Relaxed structures from a DFT study of the Si vacancy on Pd/Si-terminated Fe2P-type Pd2Si(11-21)

They can include metastable forms and reference structures, such as a clean host or a free molecule. Learned potentials proposed many of the starting structures, and made any amorphous part.

A slab (Pd144Si71), relaxed in r2SCAN with the first 84 atoms held:
215
Lattice="12.356 14.5252 0 -9.7175 14.5252 0 0 0 23" pbc="T T F"
Si -1.527 6.855 6.5
Si 5.831 6.855 6.5
Si -2.707 14.117 6.5
Si 4.651 14.117 6.5
Si 12.009 14.117 6.5
Si 3.471 21.38 6.5
Pd 1.24 1.457 6.57
Pd 0.06 8.72 6.57
Pd 7.418 8.72 6.57
Pd -1.12 15.982 6.57
Pd 6.238 15.982 6.57
Pd 5.058 23.245 6.57
Pd 3.045 3.58 7.006
Pd -5.493 10.842 7.006
Pd 1.865 10.842 7.006
Pd 9.223 10.842 7.006
Pd 0.685 18.105 7.006
Pd 8.043 18.105 7.006
Pd -1.606 4.472 7.059
Pd -3.866 6.394 7.059
Pd 3.492 6.394 7.059
Pd -2.786 11.734 7.059
Pd 4.572 11.734 7.059
Pd -5.046 13.657 7.059
Pd 2.312 13.657 7.059
Pd 9.67 13.657 7.059
Pd -3.966 18.997 7.059
Pd 3.392 18.997 7.059
Pd 1.132 20.919 7.059
Pd 2.212 26.259 7.059
Pd 0.713 6.084 7.435
Pd -2.647 8.942 7.435
Pd 4.711 8.942 7.435
Pd -7.824 13.347 7.435
Pd -0.466 13.347 7.435
Pd 6.891 13.347 7.435
Pd -3.826 16.205 7.435
Pd 3.531 16.205 7.435
Pd 10.889 16.205 7.435
Pd -1.646 20.609 7.435
Pd 5.712 20.609 7.435
Pd 2.351 23.468 7.435
Si 0.486 3.455 7.688
Si -5.206 8.296 7.688
Si 2.152 8.296 7.688
Si -0.694 10.717 7.688
Si 6.664 10.717 7.688
Si -6.385 15.559 7.688
Si 0.972 15.559 7.688
Si 8.33 15.559 7.688
Si -1.874 17.98 7.688
Si 5.484 17.98 7.688
Si -0.207 22.822 7.688
Si 4.304 25.243 7.688
Si -3.193 4.896 8.876
Si 4.165 4.896 8.876
Pd -1.606 6.761 8.946
Pd 5.751 6.761 8.946
Si -4.373 12.159 8.876
Si 2.985 12.159 8.876
Si 10.343 12.159 8.876
Pd -2.786 14.024 8.946
Pd 4.572 14.024 8.946
Pd 11.929 14.024 8.946
Si 1.805 19.422 8.876
Pd 3.392 21.286 8.946
Pd 1.379 1.621 9.382
Pd 1.826 4.435 9.435
Pd 0.199 8.884 9.382
Pd 7.557 8.884 9.382
Pd -4.452 9.776 9.435
Pd 2.905 9.776 9.435
Pd -6.712 11.698 9.435
Pd 0.646 11.698 9.435
Pd 8.004 11.698 9.435
Pd -0.981 16.146 9.382
Pd 6.377 16.146 9.382
Pd -5.632 17.038 9.435
Pd 1.726 17.038 9.435
Pd 9.083 17.038 9.435
Pd -0.534 18.961 9.435
Pd 6.824 18.961 9.435
Pd 5.197 23.409 9.382
Pd 0.546 24.301 9.435
Pd -2.147 11.424 9.849
Pd -5.513 14.226 9.841
Pd -3.312 18.635 9.829
Pd -0.965 4.165 9.855
Pd -4.297 6.973 9.886
Pd 3.058 6.978 9.908
Pd 5.207 11.441 9.86
Si -8.023 13.61 9.944
Si -0.654 13.637 9.943
Si 6.714 13.642 9.933
Pd 1.885 14.247 9.879
Pd 9.242 14.239 9.898
Pd 4.037 18.691 9.866
Si -1.807 20.919 9.909
Si 5.535 20.898 9.936
Pd 0.716 21.503 9.915
Pd 2.851 25.94 9.862
Si 0.525 6.35 9.965
Si -2.348 8.801 9.971
Si 5.004 8.802 9.969
Si -3.514 16.06 10.025
Si 3.832 16.066 9.969
Si 11.184 16.057 9.973
Si 2.647 23.318 9.964
Si -6.097 10.099 11.24
Si 1.256 10.103 11.246
Si 7.453 17.37 11.248
Si -1.099 24.637 11.246
Si -7.253 17.349 11.259
Si 0.052 17.392 11.26
Pd -4.523 11.958 11.377
Pd 2.818 11.955 11.375
Pd -5.681 19.211 11.382
Pd 1.668 19.209 11.373
Pd 9.049 19.211 11.386
Pd 0.476 26.476 11.38
Pd 0.098 2.418 11.781
Pd -1.72 6.966 11.76
Pd 5.568 7.008 11.801
Pd 1.046 7.738 11.835
Pd -1.082 9.708 11.801
Pd 6.28 9.714 11.784
Pd -2.807 14.18 11.771
Pd 4.462 14.198 11.763
Pd 11.812 14.195 11.77
Pd -7.502 14.954 11.82
Pd -0.091 15.043 11.809
Pd 7.234 15.005 11.832
Pd 5.112 16.948 11.802
Pd 3.327 21.427 11.763
Pd -1.314 22.271 11.823
Pd 6.074 22.259 11.829
Pd 3.913 24.179 11.802
Pd -5.045 16.232 11.965
Pd -2.3 17.003 11.975
Pd 1.266 4.949 12.061
Pd -3.875 9.157 12.106
Pd 3.472 9.163 12.134
Pd -7.303 12.195 12.072
Pd 0.032 12.282 12.052
Pd 7.437 12.25 12.061
Pd 2.311 16.438 12.097
Pd 9.649 16.404 12.105
Pd -1.061 19.526 12.091
Pd 6.289 19.497 12.068
Pd 1.107 23.711 12.105
Si -3.472 19.161 12.291
Si -1.108 4.552 12.437
Si 4.989 11.773 12.42
Si 3.835 19 12.433
Si 2.623 26.245 12.445
Si -2.383 11.746 12.465
Si 0.94 21.259 12.537
Si -4.079 6.696 12.57
Si 3.211 6.704 12.59
Si -5.227 13.94 12.587
Si 2.094 13.984 12.567
Si 9.45 13.966 12.581
Pd -7.3 17.276 13.593
Pd -6.146 10.194 13.691
Pd 1.16 10.323 13.686
Pd 8.546 10.257 13.706
Pd 0.021 17.512 13.717
Pd 7.391 17.503 13.71
Si 0.792 1.067 13.827
Si -0.392 8.385 13.834
Si 6.946 8.396 13.825
Si -1.541 15.566 13.806
Si 4.616 22.859 13.849
Si 5.788 15.635 13.858
Pd -4.552 17.957 13.976
Pd -0.274 6.027 14.121
Pd 5.85 13.26 14.127
Pd -2.68 20.525 14.138
Pd 4.691 20.494 14.139
Pd 3.43 27.753 14.144
Pd -2.975 4.913 14.199
Pd -4.208 12.183 14.206
Pd 3.178 12.215 14.191
Pd -1.524 13.235 14.193
Pd -3.795 15.127 14.22
Pd 2.049 19.412 14.202
Pd 0.809 26.689 14.213
Pd -0.512 3.193 14.327
Pd -2.627 7.734 14.284
Pd 5.616 10.46 14.35
Pd 3.536 15.032 14.271
Pd 10.89 15.011 14.29
Pd 2.357 22.277 14.25
Pd 2.751 5.268 14.404
Pd 4.746 7.727 14.425
Pd 1.937 7.832 14.442
Pd -1.723 10.438 14.385
Si 0.742 12.545 14.44
Si 8.102 12.517 14.438
Pd -6.54 14.695 14.412
Pd 4.489 17.708 14.38
Si -0.318 19.836 14.402
Si 6.949 19.757 14.45
Pd 3.341 24.96 14.385
Si -6.713 12.365 14.478
Pd 0.752 14.932 14.455
Pd 8.116 14.92 14.463
Si 9.603 17.011 14.539
Pd -0.422 22.217 14.452
Pd 6.95 22.154 14.467
Si -3.95 9.719 14.563
Si 3.369 9.791 14.559
Si 2.229 17.006 14.562
Si 1.061 24.278 14.551
Si -4.805 19.973 15.044

A slab (Pd144Si71), relaxed in r2SCAN with the first 84 atoms held:
215
Lattice="12.356 14.5252 0 -9.7175 14.5252 0 0 0 23" pbc="T T F"
Si -1.527 6.855 6.5
Si 5.831 6.855 6.5
Si -2.707 14.117 6.5
Si 4.651 14.117 6.5
Si 12.009 14.117 6.5
Si 3.471 21.38 6.5
Pd 1.24 1.457 6.57
Pd 0.06 8.72 6.57
Pd 7.418 8.72 6.57
Pd -1.12 15.982 6.57
Pd 6.238 15.982 6.57
Pd 5.058 23.245 6.57
Pd 3.045 3.58 7.006
Pd -5.493 10.842 7.006
Pd 1.865 10.842 7.006
Pd 9.223 10.842 7.006
Pd 0.685 18.105 7.006
Pd 8.043 18.105 7.006
Pd -1.606 4.472 7.059
Pd -3.866 6.394 7.059
Pd 3.492 6.394 7.059
Pd -2.786 11.734 7.059
Pd 4.572 11.734 7.059
Pd -5.046 13.657 7.059
Pd 2.312 13.657 7.059
Pd 9.67 13.657 7.059
Pd -3.966 18.997 7.059
Pd 3.392 18.997 7.059
Pd 1.132 20.919 7.059
Pd 2.212 26.259 7.059
Pd 0.713 6.084 7.435
Pd -2.647 8.942 7.435
Pd 4.711 8.942 7.435
Pd -7.824 13.347 7.435
Pd -0.466 13.347 7.435
Pd 6.891 13.347 7.435
Pd -3.826 16.205 7.435
Pd 3.531 16.205 7.435
Pd 10.889 16.205 7.435
Pd -1.646 20.609 7.435
Pd 5.712 20.609 7.435
Pd 2.351 23.468 7.435
Si 0.486 3.455 7.688
Si -5.206 8.296 7.688
Si 2.152 8.296 7.688
Si -0.694 10.717 7.688
Si 6.664 10.717 7.688
Si -6.385 15.559 7.688
Si 0.972 15.559 7.688
Si 8.33 15.559 7.688
Si -1.874 17.98 7.688
Si 5.484 17.98 7.688
Si -0.207 22.822 7.688
Si 4.304 25.243 7.688
Si -3.193 4.896 8.876
Si 4.165 4.896 8.876
Pd -1.606 6.761 8.946
Pd 5.751 6.761 8.946
Si -4.373 12.159 8.876
Si 2.985 12.159 8.876
Si 10.343 12.159 8.876
Pd -2.786 14.024 8.946
Pd 4.572 14.024 8.946
Pd 11.929 14.024 8.946
Si 1.805 19.422 8.876
Pd 3.392 21.286 8.946
Pd 1.379 1.621 9.382
Pd 1.826 4.435 9.435
Pd 0.199 8.884 9.382
Pd 7.557 8.884 9.382
Pd -4.452 9.776 9.435
Pd 2.905 9.776 9.435
Pd -6.712 11.698 9.435
Pd 0.646 11.698 9.435
Pd 8.004 11.698 9.435
Pd -0.981 16.146 9.382
Pd 6.377 16.146 9.382
Pd -5.632 17.038 9.435
Pd 1.726 17.038 9.435
Pd 9.083 17.038 9.435
Pd -0.534 18.961 9.435
Pd 6.824 18.961 9.435
Pd 5.197 23.409 9.382
Pd 0.546 24.301 9.435
Pd -0.971 4.087 9.818
Si 0.549 6.398 9.923
Pd -4.269 6.976 9.867
Pd 3.09 6.984 9.895
Si 5.022 8.804 9.94
Pd -2.137 11.373 9.854
Pd 5.217 11.395 9.906
Pd -5.443 14.241 9.865
Pd 1.919 14.239 9.866
Pd 9.254 14.242 9.854
Si 3.856 16.084 9.932
Si 11.199 16.061 9.936
Pd -3.326 18.661 9.913
Pd 4.038 18.672 9.914
Pd 0.733 21.504 9.853
Si 2.67 23.342 9.931
Pd 2.853 25.931 9.903
Si -2.34 8.797 9.964
Si -8.012 13.619 9.964
Si -0.647 13.626 9.974
Si 6.702 13.616 9.98
Si -3.536 16.067 9.953
Si -1.845 20.872 9.986
Si 5.53 20.883 9.972
Si -6.12 10.133 11.247
Si 1.225 10.122 11.232
Si 8.582 10.136 11.248
Si 0.035 17.397 11.248
Si 7.424 17.381 11.248
Si 2.401 2.911 11.342
Pd 3.97 4.734 11.388
Pd -4.556 12.003 11.385
Pd 2.791 11.969 11.381
Pd 10.151 11.994 11.378
Pd 1.611 19.244 11.375
Pd 8.99 19.236 11.378
Pd 0.124 2.288 11.81
Pd -1.496 6.746 11.762
Pd 1.166 7.747 11.841
Pd 6.286 9.514 11.835
Pd -1.064 9.573 11.846
Pd -2.54 13.907 11.752
Pd 4.79 13.899 11.758
Pd -7.333 15.031 11.783
Pd 0.049 15.031 11.804
Pd 7.391 15.009 11.822
Pd -2.275 16.78 11.841
Pd 5.135 16.799 11.835
Pd -3.689 21.109 11.774
Pd 3.598 21.186 11.759
Pd -1.128 22.287 11.789
Pd 6.204 22.279 11.811
Pd 3.935 24.063 11.832
Pd 2.412 28.474 11.765
Pd 0.896 4.931 11.878
Pd 2.393 16.573 12.039
Pd -3.823 9.315 12.076
Pd 3.523 9.271 12.068
Pd 7.29 12.141 12.107
Pd -7.431 12.157 12.096
Pd -0.082 12.188 12.086
Pd -5.091 16.596 12.09
Pd 9.73 16.558 12.061
Pd -1.252 19.413 12.136
Pd 6.147 19.42 12.104
Pd 1.176 23.858 12.063
Si 2.307 14.091 12.435
Si 9.651 14.095 12.446
Si -5.017 14.176 12.418
Si 1.123 21.363 12.415
Si -3.908 6.82 12.45
Si 3.347 6.752 12.506
Si -1.267 4.345 12.609
Si 4.899 11.542 12.585
Si -2.451 11.57 12.594
Si -3.633 18.746 12.598
Si 3.751 18.829 12.573
Si 2.553 26.102 12.579
Pd -5.963 10.124 13.706
Pd 1.346 10.209 13.66
Pd 0.315 17.364 13.687
Pd 7.625 17.387 13.71
Pd -0.972 24.63 13.72
Si -8.708 15.507 13.768
Si -1.33 15.511 13.848
Si -2.498 22.719 13.833
Si -0.197 8.287 13.898
Si 6.03 15.516 13.886
Si 4.816 22.772 13.874
Pd 2.484 4.954 13.968
Pd 4.885 7.892 14.091
Pd -3.689 15.23 14.094
Pd 3.674 15.191 14.107
Pd 11.015 15.166 14.14
Pd 2.462 22.445 14.112
Pd -3.11 5.119 14.194
Pd -0.242 5.961 14.203
Pd -2.522 7.914 14.16
Pd -4.332 12.374 14.191
Pd 3.058 12.368 14.184
Pd 10.367 12.361 14.204
Pd 1.864 19.647 14.181
Pd -1.608 13.217 14.295
Pd 5.774 13.199 14.277
Pd -6.452 14.548 14.307
Pd 4.606 20.452 14.263
Pd 3.386 27.713 14.277
Pd -0.046 3.157 14.362
Pd 2.15 7.667 14.446
Si 3.621 9.938 14.448
Pd 6.029 10.434 14.439
Pd 0.941 14.57 14.378
Pd 8.288 14.552 14.393
Si 2.589 17.289 14.43
Si 9.939 17.273 14.436
Pd -4.911 17.992 14.418
Pd -2.871 20.421 14.418
Pd -0.275 21.762 14.359
Pd 7.096 21.841 14.388
Si 1.341 24.529 14.44
Si -3.674 9.984 14.467
Pd -1.314 10.449 14.483
Si -6.787 12.23 14.521
Si 7.923 12.215 14.535
Si 0.556 12.266 14.535
Pd -2.257 17.689 14.452
Pd 4.955 17.696 14.457
Si 6.787 19.499 14.532
Pd 3.719 24.956 14.454
Si -0.581 19.443 14.552
Si 4.457 5.711 14.864
